Relaxed structures from a DFT study of these cases:
- the reaction O-H* + MoO2Cl2 → O-MoO2Cl* + HCl at a full inhibitor layer of butanethiol (bound by BuSH + OH* → C4H9S* + H2O; 3.0 per nm²), less one molecule per cell, on hydroxylated monoclinic ZrO2(-111), with 4.5 bridging OH per nm²
- MoO2Cl2 adsorbed on a full inhibitor layer of butanethiol (bound by BuSH + OH* → C4H9S* + H2O; 3.0 per nm²), less one molecule per cell, on hydroxylated monoclinic ZrO2(-111), with 4.5 bridging OH per nm²
- the reaction O-H* + MoO2Cl2 → O-MoO2Cl* + HCl at a full inhibitor layer of butanethiol (bound by BuSH + OH* → C4H9S* + H2O; 3.0 per nm²) on hydroxylated monoclinic ZrO2(-111), with 4.5 bridging OH per nm²
- MoO2Cl2 adsorbed on a full inhibitor layer of butanethiol (bound by BuSH + OH* → C4H9S* + H2O; 3.0 per nm²) on hydroxylated monoclinic ZrO2(-111), with 4.5 bridging OH per nm²
- the reaction [C4H9S]* + MoO2Cl2 → Cl* + [C4H9S]MoO2Cl* at a full inhibitor layer of butanethiol (bound by BuSH + OH* → C4H9S* + H2O; 3.0 per nm²) on hydroxylated monoclinic ZrO2(-111), with 4.5 bridging OH per nm²
- the reaction [C4H9S]* + MoO2Cl2 → Cl* + [C4H9S]MoO2Cl at a full inhibitor layer of butanethiol (bound by BuSH + OH* → C4H9S* + H2O; 3.0 per nm²), less one molecule per cell, on hydroxylated monoclinic ZrO2(-111), with 4.5 bridging OH per nm²

They can include metastable forms and reference structures, such as a clean host or a free molecule. Learned potentials proposed many of the starting structures, and made any amorphous part.

A slab (C16H44O74S4Zr36), relaxed in r2SCAN+rVV10 with the first 45 atoms held:
174
Lattice="11.9703 0 0 -4.9808 11.1149 0 0 0 30" pbc="T T F"
H 0.136 2.003 6.001
H 6.455 5.707 6.001
H 0.808 9.414 6
H 7.439 2.711 6.131
H 1.79 6.416 6.131
H -3.862 10.115 6.135
O -0.314 2.757 6.399
O 6.005 6.461 6.4
O 0.357 10.167 6.4
O 7.946 3.331 6.665
O 2.297 7.037 6.664
O -3.355 10.739 6.665
O 10.665 0.424 7.316
O 5.014 4.129 7.315
O -0.636 7.834 7.316
O 4.149 0.677 7.63
O 8.146 0.699 7.563
Zr 9.684 2.355 7.648
O -1.501 4.382 7.631
O 2.496 4.404 7.561
Zr 4.033 6.059 7.648
O -3.155 8.109 7.562
O 4.819 8.087 7.63
Zr -1.617 9.764 7.648
Zr 3.741 2.632 8.046
Zr -1.91 6.337 8.046
Zr 4.411 10.042 8.046
Zr 6.226 0.108 8.101
Zr 0.575 3.813 8.1
Zr 6.894 7.518 8.101
O 1.751 2.014 8.175
O 8.07 5.719 8.178
O 2.42 9.424 8.178
Zr 0.501 0.4 8.405
Zr 6.821 4.106 8.405
Zr 1.17 7.811 8.405
O 5.89 2.14 8.743
O 0.24 5.845 8.743
O 6.559 9.55 8.743
O -0.659 2.231 9.026
O 5.661 5.936 9.027
O 0.01 9.641 9.027
O 8.57 3.07 9.241
O 2.919 6.775 9.241
O -2.731 10.48 9.241
O 3.801 3.003 9.992
O -1.858 6.72 9.978
O 4.46 10.417 9.992
O 6.682 0.189 10.33
O 1.027 3.882 10.305
O 7.345 7.593 10.302
O 0.243 0.32 10.543
O 6.566 4.013 10.541
O 0.911 7.733 10.54
Zr -0.092 5.734 10.841
Zr 6.221 9.438 10.843
Zr 5.558 2.032 10.859
O -1.402 4.167 11.048
O 4.917 7.869 11.045
O 4.254 0.467 11.063
Zr 6.051 6.028 11.135
Zr -0.272 2.331 11.171
Zr 0.396 9.747 11.188
Zr 8.627 3.542 11.264
Zr 2.963 7.245 11.265
Zr -2.685 10.969 11.266
O 9.736 1.72 11.413
O 4.103 5.432 11.421
O -1.556 9.153 11.428
Zr 8.426 0.148 11.599
Zr 2.775 3.865 11.578
Zr -2.875 7.575 11.568
O 1.796 1.876 11.892
O 8.114 5.563 11.88
O 2.461 9.261 11.895
O 1.649 5.691 12.049
O 7.304 1.989 12.118
O -4.002 9.408 12.065
O -1.106 6.647 12.41
O 4.57 2.934 12.461
O 5.213 10.31 12.45
O -0.229 2.761 13.187
O 6.128 6.517 13.152
O 0.482 10.225 13.236
O 8.966 3.649 13.448
O -2.358 11.077 13.447
O 3.306 7.322 13.462
O 8.093 0.015 13.714
O 2.473 3.775 13.677
O -3.209 7.458 13.664
Zr 7.873 5.467 14.035
Zr 1.501 1.78 14.051
Zr 2.226 9.137 14.05
O 0.248 0.179 14.336
Zr 7.75 2.059 14.329
O 0.932 7.57 14.324
Zr -3.545 9.478 14.309
Zr 4.577 3.321 14.412
O 6.584 3.894 14.362
Zr 2.059 5.737 14.358
Zr -1.08 7.001 14.358
Zr 5.249 10.673 14.399
O 0.077 5.171 14.579
Zr 5.088 7.266 14.676
O 6.477 8.886 14.716
O 5.805 1.484 14.758
O 9.811 1.535 14.79
Zr -1.303 3.597 14.774
O -1.476 8.992 14.758
Zr -0.65 11.039 14.757
O 4.171 5.332 14.923
O 3.316 1.801 15.107
O -2.342 5.505 15.118
O 4.01 9.099 15.144
O 0.45 2.701 15.734
O 6.764 6.365 15.725
H 1.002 3.302 16.262
H 7.292 6.966 16.265
S 0.984 9.776 16.362
H 7.485 0.529 16.648
S 8.746 2.926 16.667
S -2.857 10.158 16.692
H 0.287 0.625 16.885
S 2.153 5.743 16.885
H 0.136 7.066 17.023
H 7 4.554 17.073
H -0.194 5.33 17.243
H 6.402 9.401 17.332
C 2.074 10.889 17.308
H 5.633 2.157 17.369
H 4.465 0.849 17.515
C 0.484 6.145 17.516
H 9.138 5.78 17.553
C -4.201 11.042 17.565
C 7.789 4.109 17.681
H 2.89 10.261 17.665
C 5.233 1.409 18.064
C 6.782 10.037 18.144
H 10.012 0.185 18.168
C 8.641 5.189 18.33
H 1.237 0.518 18.363
C 6.353 0.462 18.47
H 7.312 3.503 18.457
H 7.037 6.597 18.633
H 4.36 8.903 18.764
H 7.312 9.366 18.828
H 3.769 2.758 18.935
H 9.439 4.718 18.917
C 5.604 10.68 18.87
H 7.12 1.022 19.022
C 0.476 6.355 19.025
H 0.658 8.484 18.988
H 2.192 7.645 19.076
C 7.812 6.1 19.232
H -2.773 7.773 19.242
H 0.98 10.821 19.16
C 4.575 2.094 19.254
H -0.567 6.378 19.361
H 0.946 5.49 19.508
C 1.168 7.639 19.463
C 4.703 9.629 19.508
H 10.958 0.25 19.639
H 5.297 2.694 19.815
H 4.156 1.355 19.941
H 7.273 5.489 19.965
C 8.659 7.14 19.953
H 3.819 10.073 19.971
H 5.24 9.072 20.279
H -2.573 6.658 20.599
H 8.046 7.79 20.581
C 1.177 7.814 20.974
H 1.645 8.756 21.266
H 0.16 7.81 21.377
H 1.728 7.004 21.46

A slab (C16H44O74S4Zr36), relaxed in r2SCAN+rVV10 with the first 45 atoms held:
174
Lattice="11.9703 0 0 -4.9808 11.1149 0 0 0 30" pbc="T T F"
H 0.136 2.003 6.001
H 6.455 5.707 6.001
H 0.808 9.414 6
H 7.439 2.711 6.131
H 1.79 6.416 6.131
H -3.862 10.115 6.135
O -0.314 2.757 6.399
O 6.005 6.461 6.4
O 0.357 10.167 6.4
O 7.946 3.331 6.665
O 2.297 7.037 6.664
O -3.355 10.739 6.665
O 10.665 0.424 7.316
O 5.014 4.129 7.315
O -0.636 7.834 7.316
O 4.149 0.677 7.63
O 8.146 0.699 7.563
Zr 9.684 2.355 7.648
O -1.501 4.382 7.631
O 2.496 4.404 7.561
Zr 4.033 6.059 7.648
O -3.155 8.109 7.562
O 4.819 8.087 7.63
Zr -1.617 9.764 7.648
Zr 3.741 2.632 8.046
Zr -1.91 6.337 8.046
Zr 4.411 10.042 8.046
Zr 6.226 0.108 8.101
Zr 0.575 3.813 8.1
Zr 6.894 7.518 8.101
O 1.751 2.014 8.175
O 8.07 5.719 8.178
O 2.42 9.424 8.178
Zr 0.501 0.4 8.405
Zr 6.821 4.106 8.405
Zr 1.17 7.811 8.405
O 5.89 2.14 8.743
O 0.24 5.845 8.743
O 6.559 9.55 8.743
O -0.659 2.231 9.026
O 5.661 5.936 9.027
O 0.01 9.641 9.027
O 8.57 3.07 9.241
O 2.919 6.775 9.241
O -2.731 10.48 9.241
O 3.802 3.005 9.993
O -1.86 6.724 9.977
O 4.463 10.418 9.991
O 6.682 0.193 10.331
O 1.027 3.88 10.303
O 7.347 7.598 10.304
O 0.244 0.318 10.544
O 6.566 4.013 10.541
O 0.909 7.732 10.542
Zr -0.091 5.735 10.842
Zr 6.223 9.437 10.842
Zr 5.556 2.034 10.86
O -1.405 4.167 11.041
O 4.917 7.869 11.04
O 4.252 0.467 11.058
Zr 6.049 6.03 11.138
Zr -0.272 2.332 11.168
Zr 0.395 9.746 11.192
Zr 8.627 3.546 11.262
Zr 2.961 7.244 11.265
Zr -2.684 10.972 11.266
O 9.735 1.722 11.416
O 4.105 5.43 11.422
O -1.559 9.153 11.432
Zr 8.425 0.148 11.594
Zr 2.774 3.865 11.58
Zr -2.876 7.573 11.568
O 1.797 1.876 11.889
O 8.106 5.566 11.88
O 2.463 9.261 11.887
O 1.651 5.687 12.043
O 7.303 1.992 12.124
O -4.004 9.411 12.081
O -1.122 6.63 12.406
O 5.218 10.308 12.447
O 4.57 2.928 12.464
O -0.213 2.777 13.18
O 6.125 6.53 13.159
O 0.478 10.231 13.235
O 8.964 3.655 13.445
O -2.357 11.087 13.447
O 3.313 7.317 13.458
O 8.084 0.015 13.7
O 2.477 3.775 13.68
O -3.214 7.461 13.666
Zr 7.864 5.474 14.039
Zr 2.226 9.134 14.041
Zr 1.507 1.788 14.051
O 0.919 7.578 14.246
Zr 7.749 2.059 14.314
O 6.584 3.892 14.349
Zr -3.545 9.483 14.305
O 0.255 0.175 14.353
Zr 4.578 3.323 14.416
Zr 2.061 5.744 14.363
Zr -1.08 7 14.355
Zr 5.25 10.672 14.39
O 0.083 5.176 14.575
Zr 5.079 7.265 14.691
O 5.81 1.492 14.78
O 9.789 1.523 14.781
Zr -1.308 3.614 14.754
O 6.494 8.889 14.764
O -1.483 8.984 14.764
Zr -0.65 11.046 14.768
O 4.169 5.326 14.93
O 3.319 1.801 15.118
O -2.347 5.511 15.122
O 4.019 9.109 15.122
O 0.417 2.705 15.698
O 6.743 6.34 15.73
H 7.264 6.927 16.289
S 1.029 9.795 16.354
H 0.369 2.252 16.544
H 7.556 0.535 16.641
H 0.108 7.283 16.645
S 8.841 2.97 16.674
S -2.697 10.254 16.666
S 2.193 6.1 16.858
H 0.274 0.402 17.049
H -0.122 5.61 17.23
H 8.55 5.258 17.308
C 0.485 6.515 17.339
C 2.165 10.872 17.289
H 7.034 4.369 17.434
H 5.839 2.195 17.516
C 1.226 0.305 17.584
H 4.617 0.932 17.576
H 1.733 1.277 17.588
H 2.992 10.225 17.591
C 8.103 4.322 17.651
C 5.406 1.42 18.161
H -1.557 7.965 18.28
C 6.486 0.402 18.498
C 0.348 7.083 18.74
H 0.923 8.013 18.802
H -4.446 9.959 18.999
C -4.018 10.968 19.012
H 7.278 0.897 19.076
H 4.013 2.777 19.134
C 8.349 4.145 19.141
H -1.66 6.4 19.077
C -1.116 7.352 19.075
H 1.086 10.735 19.142
H 11.045 0.869 19.189
H 9.429 4.13 19.33
C 4.785 2.052 19.399
H 7.967 3.172 19.47
H 0.785 6.387 19.465
H -3.067 10.892 19.55
H 8.005 6.228 19.553
C 0.02 0.806 19.74
H 0.448 1.815 19.729
H 6.608 5.205 19.825
H 4.328 1.289 20.035
H 5.538 2.571 19.998
C 7.695 5.257 19.956
C -1.303 8.057 20.411
H -0.831 9.043 20.395
H -2.361 8.2 20.645
C 11.723 0.377 21.176
H -0.854 7.487 21.229
H 6.307 10.49 21.209
C 8.049 5.18 21.434
H 9.128 5.283 21.579
H 11.032 1.057 21.676
H 0.678 0.354 21.756
H 7.748 4.221 21.86
H 7.56 5.969 22.007

A slab (C16ClH43MoO76S4Zr36), relaxed in r2SCAN+rVV10 with the first 45 atoms held:
177
Lattice="11.9703 0 0 -4.9808 11.1149 0 0 0 27.5" pbc="T T F"
H 0.136 2.003 6.001
H 6.455 5.707 6.001
H 0.808 9.414 6
H 7.439 2.711 6.131
H 1.79 6.416 6.131
H -3.862 10.115 6.135
O -0.314 2.757 6.399
O 6.005 6.461 6.4
O 0.357 10.167 6.4
O 7.946 3.331 6.665
O 2.297 7.037 6.664
O -3.355 10.739 6.665
O 10.665 0.424 7.316
O 5.014 4.129 7.315
O -0.636 7.834 7.316
O 4.149 0.677 7.63
O 8.146 0.699 7.563
Zr 9.684 2.355 7.648
O -1.501 4.382 7.631
O 2.496 4.404 7.561
Zr 4.033 6.059 7.648
O -3.155 8.109 7.562
O 4.819 8.087 7.63
Zr -1.617 9.764 7.647
Zr 3.741 2.632 8.046
Zr -1.91 6.337 8.046
Zr 4.411 10.042 8.046
Zr 6.226 0.108 8.101
Zr 0.575 3.813 8.1
Zr 6.894 7.518 8.101
O 1.751 2.014 8.175
O 8.07 5.719 8.178
O 2.42 9.424 8.178
Zr 0.501 0.4 8.405
Zr 6.821 4.106 8.405
Zr 1.17 7.811 8.405
O 5.89 2.14 8.743
O 0.24 5.845 8.743
O 6.559 9.55 8.743
O -0.659 2.231 9.026
O 5.661 5.936 9.027
O 0.01 9.641 9.027
O 8.57 3.07 9.241
O 2.919 6.775 9.241
O -2.731 10.48 9.241
O 3.795 3.013 9.994
O -1.852 6.72 9.975
O 4.47 10.44 9.983
O 6.681 0.184 10.328
O 1.043 3.894 10.32
O 7.34 7.597 10.291
O 0.254 0.334 10.549
O 6.557 4.011 10.539
O 0.918 7.72 10.551
Zr -0.088 5.731 10.837
Zr 6.22 9.444 10.841
Zr 5.555 2.027 10.858
O 4.249 0.454 11.042
O -1.405 4.173 11.026
O 4.909 7.878 11.018
Zr 6.06 6.024 11.126
Zr -0.273 2.348 11.174
Zr 0.391 9.737 11.19
Zr 8.616 3.574 11.28
Zr 2.979 7.247 11.271
Zr -2.682 10.965 11.264
O 9.746 1.737 11.434
O 4.101 5.429 11.428
O -1.563 9.141 11.425
Zr 8.43 0.164 11.577
Zr 2.809 3.85 11.612
Zr -2.894 7.557 11.556
O 1.801 1.895 11.925
O 8.09 5.582 11.874
O 2.48 9.262 11.887
O 7.308 1.996 12.104
O 1.64 5.676 12.108
O -4.013 9.402 12.059
O -1.128 6.613 12.402
O 5.207 10.315 12.441
O 4.549 2.87 12.453
O 6.08 6.545 13.124
O -0.199 2.84 13.192
O 0.477 10.206 13.222
O -2.367 11.048 13.423
O 8.949 3.66 13.453
O 3.318 7.299 13.486
O 8.091 0.038 13.694
O -3.223 7.477 13.652
O 2.607 3.858 13.789
Zr 2.245 9.158 14.031
Zr 1.482 1.784 14.054
Zr 7.764 5.548 14.149
O 0.891 7.617 14.228
O 0.251 0.212 14.293
Zr 7.77 2.077 14.296
O 6.542 3.862 14.302
Zr 1.979 5.812 14.299
Zr -1.127 7.004 14.334
Zr -3.548 9.49 14.292
Zr 5.233 10.721 14.385
Zr 4.635 3.141 14.472
O 0.079 5.223 14.65
O 5.783 1.428 14.683
Zr 5.216 7.368 14.721
O -1.487 8.972 14.748
O 6.481 8.978 14.697
O 9.804 1.575 14.756
Zr -1.347 3.633 14.771
Zr -0.683 10.965 14.76
O 3.278 1.693 15.102
O -2.348 5.518 15.118
O 4.011 9.164 15.138
O 3.952 5.611 15.432
O 6.683 6.374 15.609
O 0.411 2.701 15.713
S 1.044 9.801 16.361
H 0.853 3.025 16.506
H 6.951 0.882 16.648
O 4.813 3.492 16.647
S 8.769 2.96 16.658
S -2.739 10.156 16.67
H 6.269 10.89 16.756
S 1.953 6.386 16.923
H 7.212 4.783 17.012
Mo 3.891 4.869 17.24
H 3.101 10.728 17.151
C 2.064 11.064 17.202
H 1.275 1.158 17.251
H -0.311 6.828 17.384
H 4.513 9.056 17.611
C 1.188 0.156 17.661
C 7.874 4.203 17.653
H 0.059 5.114 17.65
H 9.403 5.699 17.706
H 6.993 8.724 17.744
C 0.404 6.133 17.843
C 6.718 10.852 17.761
H 5.012 1.523 18.096
H 11.16 0.497 18.343
H 7.246 3.629 18.341
O 4.84 5.723 18.325
C 8.793 5.138 18.422
C 6.505 9.476 18.373
Cl 2.422 3.584 18.484
H -0.477 10.999 18.452
C 6.621 0.206 18.639
H 7.294 6.65 18.63
C 5.038 9.119 18.569
H 1.634 0.172 18.661
C 5.18 0.681 18.779
H 7.301 0.974 19.031
H 9.482 4.557 19.049
H 4.93 8.153 19.065
H 1.801 8.137 19.186
H 0.094 8.522 19.188
H 4.524 9.872 19.174
H 1.801 10.424 19.245
C 7.991 6.112 19.279
C 0.524 6.421 19.329
H -2.508 7.706 19.344
H 7.024 9.447 19.337
C 0.845 7.872 19.651
H 1.281 5.765 19.768
H -0.431 6.144 19.787
H 7.371 5.548 19.985
C -3.105 7.103 20.035
C 4.841 1.095 20.204
H 3.804 1.424 20.287
H 5.477 1.92 20.537
H 8.264 7.787 20.636
H -2.421 6.587 20.715
H 4.986 0.264 20.899
C 0.906 8.123 21.15
H 1.168 9.159 21.372
H 1.654 7.484 21.625
H -0.058 7.915 21.622

A slab (C16Cl2H44MoO76S4Zr36), relaxed in r2SCAN+rVV10 with the first 45 atoms held:
179
Lattice="11.9703 0 0 -4.9808 11.1149 0 0 0 27.5" pbc="T T F"
H 0.136 2.003 6.001
H 6.455 5.707 6.001
H 0.808 9.414 6
H 7.439 2.711 6.131
H 1.79 6.416 6.131
H -3.862 10.115 6.135
O -0.314 2.757 6.399
O 6.005 6.461 6.4
O 0.357 10.167 6.4
O 7.946 3.331 6.665
O 2.297 7.037 6.664
O -3.355 10.739 6.665
O 10.665 0.424 7.316
O 5.014 4.129 7.315
O -0.636 7.834 7.316
O 4.149 0.677 7.63
O 8.146 0.699 7.563
Zr 9.684 2.355 7.648
O -1.501 4.382 7.631
O 2.496 4.404 7.561
Zr 4.033 6.059 7.648
O -3.155 8.109 7.562
O 4.819 8.087 7.63
Zr -1.617 9.764 7.647
Zr 3.741 2.632 8.046
Zr -1.91 6.337 8.046
Zr 4.411 10.042 8.046
Zr 6.226 0.108 8.101
Zr 0.575 3.813 8.1
Zr 6.894 7.518 8.101
O 1.751 2.014 8.175
O 8.07 5.719 8.178
O 2.42 9.424 8.178
Zr 0.501 0.4 8.405
Zr 6.821 4.106 8.405
Zr 1.17 7.811 8.405
O 5.89 2.14 8.743
O 0.24 5.845 8.743
O 6.559 9.55 8.743
O -0.659 2.231 9.026
O 5.661 5.936 9.027
O 0.01 9.641 9.027
O 8.57 3.07 9.241
O 2.919 6.775 9.241
O -2.731 10.48 9.241
O 3.799 3.005 9.996
O -1.847 6.728 9.971
O 4.462 10.419 9.985
O 6.679 0.187 10.328
O 1.04 3.891 10.316
O 7.334 7.596 10.304
O 0.247 0.327 10.541
O 6.559 4.016 10.544
O 0.915 7.723 10.547
Zr -0.089 5.73 10.834
Zr 6.223 9.446 10.839
Zr 5.549 2.039 10.875
O 4.248 0.459 11.044
O -1.405 4.169 11.016
O 4.918 7.871 11.064
Zr -0.271 2.342 11.165
Zr 6.043 6.032 11.169
Zr 0.395 9.745 11.186
Zr 8.623 3.549 11.253
Zr 2.974 7.246 11.267
Zr -2.683 10.97 11.263
O 9.742 1.729 11.408
O 4.091 5.431 11.419
O -1.553 9.145 11.432
Zr -2.881 7.577 11.543
Zr 8.424 0.162 11.576
Zr 2.805 3.843 11.602
O 1.796 1.878 11.902
O 8.105 5.577 11.854
O 2.473 9.26 11.883
O 7.31 1.994 12.103
O 1.65 5.686 12.087
O -4.007 9.41 12.056
O -1.138 6.593 12.397
O 5.212 10.331 12.429
O 4.565 2.901 12.482
O -0.207 2.821 13.181
O 6.06 6.437 13.219
O 0.482 10.257 13.22
O 8.974 3.65 13.427
O -2.361 11.058 13.434
O 3.345 7.31 13.511
O -3.209 7.467 13.632
O 8.082 0.036 13.684
O 2.526 3.811 13.719
Zr 1.498 1.78 14.045
Zr 7.872 5.457 14
Zr 2.224 9.16 14.021
O 0.885 7.607 14.108
O 0.25 0.183 14.303
Zr 7.741 2.065 14.308
O 6.577 3.864 14.284
Zr 1.992 5.785 14.271
Zr -1.109 7.014 14.325
Zr -3.544 9.478 14.298
Zr 5.238 10.712 14.369
Zr 4.606 3.265 14.518
O 9.806 1.561 14.748
O 0.099 5.218 14.673
O 6.458 8.918 14.683
O 5.797 1.471 14.774
Zr -1.314 3.604 14.773
Zr 5.127 7.371 14.809
O -1.484 8.982 14.755
Zr -0.664 11.023 14.757
O 3.3 1.755 15.095
O -2.329 5.493 15.091
O 3.997 9.178 15.108
O 3.911 5.375 15.269
O 6.891 6.36 15.605
O 0.416 2.667 15.694
S 0.984 9.745 16.337
H 0.946 3 16.436
H 7.171 6.534 16.507
H 7.392 0.547 16.689
S 8.77 2.905 16.656
O 4.898 3.696 16.698
S -2.819 10.188 16.667
H 0.385 0.71 16.847
S 1.972 6.595 16.857
H 7.097 4.571 17.121
Mo 3.668 4.812 17.293
H 0.088 5.153 17.272
H -0.339 6.88 17.258
C 2.162 10.777 17.277
O 2.337 3.766 17.406
Cl 4.92 7.234 17.415
H 3.065 10.172 17.387
C 0.926 0.082 17.557
H 9.292 5.698 17.632
C 0.385 6.14 17.628
H 6.461 9.615 17.637
C 7.87 4.09 17.716
H 5.418 1.729 17.878
H 4.519 0.24 18.113
H 1.472 0.745 18.234
H 10.267 0.579 18.346
C 6.946 10.314 18.33
C 8.776 5.104 18.396
H 7.353 3.481 18.464
C 6.598 0.098 18.629
C 5.294 0.876 18.555
H 7.198 6.527 18.776
H 9.555 4.574 18.956
H 7.501 9.693 19.041
C 10.864 0.008 19.069
H 7.373 0.723 19.092
C 0.457 6.205 19.145
C 7.996 6.024 19.333
H -2.58 7.687 19.271
H 1.739 7.921 19.267
H 0.03 8.302 19.309
H 4.452 9.505 19.299
H 1.495 10.337 19.276
Cl 4.112 5.007 19.525
H 1.196 5.482 19.504
H -0.513 5.878 19.533
H 11.355 0.752 19.706
C 0.779 7.593 19.681
C 4.827 1.357 19.921
H 3.878 1.891 19.852
C 4.976 10.239 19.916
C -3.097 7.068 20.01
H 7.484 5.418 20.088
H 5.554 2.037 20.373
H 4.228 10.826 20.452
H 4.69 0.515 20.605
H -2.342 6.598 20.644
H 8.28 7.733 20.641
H 5.557 9.683 20.656
C 0.835 7.633 21.2
H 1.602 6.953 21.579
H -0.12 7.337 21.64
H 1.071 8.636 21.562

A slab (C12ClH35O74S3Zr36), relaxed in r2SCAN+rVV10 with the first 45 atoms held:
161
Lattice="11.9703 0 0 -4.9808 11.1149 0 0 0 27.5" pbc="T T F"
H 0.136 2.003 6.001
H 6.455 5.707 6.001
H 0.808 9.414 6
H 7.439 2.711 6.131
H 1.79 6.416 6.131
H -3.862 10.115 6.135
O -0.314 2.757 6.399
O 6.005 6.461 6.4
O 0.357 10.167 6.4
O 7.946 3.331 6.665
O 2.297 7.037 6.664
O -3.355 10.739 6.665
O 10.665 0.424 7.316
O 5.014 4.129 7.315
O -0.636 7.834 7.316
O 4.149 0.677 7.63
O 8.146 0.699 7.563
Zr 9.684 2.355 7.648
O -1.501 4.382 7.631
O 2.496 4.404 7.561
Zr 4.033 6.059 7.648
O -3.155 8.109 7.562
O 4.819 8.087 7.63
Zr -1.617 9.764 7.647
Zr 3.741 2.632 8.046
Zr -1.91 6.337 8.046
Zr 4.411 10.042 8.046
Zr 6.226 0.108 8.101
Zr 0.575 3.813 8.1
Zr 6.894 7.518 8.101
O 1.751 2.014 8.175
O 8.07 5.719 8.178
O 2.42 9.424 8.178
Zr 0.501 0.4 8.405
Zr 6.821 4.106 8.405
Zr 1.17 7.811 8.405
O 5.89 2.14 8.743
O 0.24 5.845 8.743
O 6.559 9.55 8.743
O -0.659 2.231 9.026
O 5.661 5.936 9.027
O 0.01 9.641 9.027
O 8.57 3.07 9.241
O 2.919 6.775 9.241
O -2.731 10.48 9.241
O 3.804 2.987 9.987
O -1.852 6.712 9.986
O 4.457 10.414 9.983
O 6.678 0.19 10.321
O 1.028 3.897 10.31
O 7.343 7.593 10.316
O 0.235 0.315 10.537
O 6.56 4.018 10.546
O 0.915 7.724 10.544
Zr -0.107 5.739 10.835
Zr 6.228 9.445 10.841
Zr 5.565 2.028 10.856
O -1.405 4.171 11.038
O 4.253 0.462 11.065
O 4.922 7.869 11.056
Zr -0.283 2.331 11.17
Zr 6.045 6.035 11.192
Zr 0.392 9.745 11.187
Zr 8.616 3.554 11.266
Zr 2.985 7.265 11.258
Zr -2.686 10.958 11.266
O 9.736 1.732 11.413
O 4.078 5.43 11.415
O -1.554 9.14 11.423
Zr 2.783 3.836 11.546
Zr 8.423 0.16 11.582
Zr -2.878 7.57 11.577
O 1.78 1.854 11.869
O 8.115 5.572 11.875
O 2.457 9.268 11.88
O 7.298 1.999 12.104
O 1.65 5.695 12.089
O -4 9.405 12.063
O -1.078 6.627 12.438
O 5.204 10.329 12.419
O 4.562 2.925 12.452
O -0.222 2.812 13.189
O 6.076 6.422 13.225
O 0.464 10.208 13.237
O 8.945 3.649 13.446
O -2.35 11.064 13.449
O 3.324 7.34 13.474
O 2.435 3.728 13.614
O 8.075 0.045 13.676
O -3.203 7.458 13.651
Zr 1.505 1.759 14.035
Zr 7.848 5.467 14.039
Zr 2.222 9.155 14.037
Zr 2.057 5.72 14.172
O 0.242 0.166 14.265
Zr 7.729 2.064 14.326
O 0.961 7.553 14.347
Zr -3.569 9.459 14.319
Zr 4.549 3.317 14.406
O 6.554 3.867 14.377
Zr -1.062 7.008 14.386
Zr 5.236 10.698 14.365
O 6.442 8.904 14.696
O 5.782 1.464 14.754
O 9.797 1.555 14.773
Zr -1.309 3.599 14.778
O 0.171 5.197 14.796
O -1.484 8.973 14.789
Zr -0.657 11.03 14.772
Zr 5.058 7.322 14.867
O 3.944 5.268 14.968
O 3.298 1.807 15.117
O -2.301 5.487 15.074
O 3.982 9.19 15.085
O 0.414 2.62 15.699
O 6.861 6.377 15.656
S 0.995 9.757 16.369
H 0.834 2.858 16.528
H 7.551 0.471 16.601
H 7.06 6.499 16.588
S 8.757 2.931 16.663
S -2.878 10.2 16.68
H 0.202 0.582 16.766
H 6.977 4.49 17.163
Cl 4.482 7.217 17.291
C 2.146 10.842 17.278
H 5.761 2.134 17.38
H 9.103 5.833 17.415
C 0.781 0.037 17.513
H 4.566 0.86 17.589
H 2.96 10.188 17.6
C 7.842 4.115 17.715
H 6.457 9.452 17.687
C 5.372 1.404 18.099
H 10.073 0.357 18.172
H 1.262 0.776 18.161
C 8.708 5.245 18.25
C 6.859 10.245 18.328
C 6.485 0.431 18.463
H 7.457 3.521 18.549
H 7.085 6.6 18.733
H 9.581 4.814 18.755
H 7.284 0.976 18.982
H 4.018 2.83 19.025
H -2.742 7.894 18.991
C 5.706 11.02 18.962
H 7.441 9.741 19.106
C 7.959 6.15 19.224
H 1.126 10.798 19.169
C 4.794 2.118 19.312
H 4.442 9.292 19.299
H 11.088 0.746 19.541
H 5.566 2.675 19.85
C -3.116 7.246 19.787
C 4.845 10.139 19.858
H 4.356 1.404 20.013
H 7.553 5.542 20.04
H -2.253 6.816 20.302
H 4.011 10.697 20.287
H 8.317 7.871 20.502
H 5.434 9.735 20.685

A molecule (C4ClH9MoO2S), relaxed in r2SCAN+rVV10:
18
C4ClH9MoO2S
C -0.449 1.296 2.089
C -0.447 1.218 0.57
C -0.9 -0.146 0.068
C -0.947 -0.282 -1.444
S 0.662 -0.019 -2.306
H -1.448 1.118 2.493
H 0.222 0.547 2.516
H -0.118 2.275 2.437
H 0.557 1.428 0.191
H -1.103 1.99 0.152
H -0.265 -0.931 0.494
H -1.912 -0.353 0.437
H -1.6 0.475 -1.884
H -1.302 -1.266 -1.748
Mo 1.984 -1.601 -1.299
O 3.212 -1.957 -2.394
O 1.021 -2.961 -1.032
Cl 2.834 -0.83 0.661
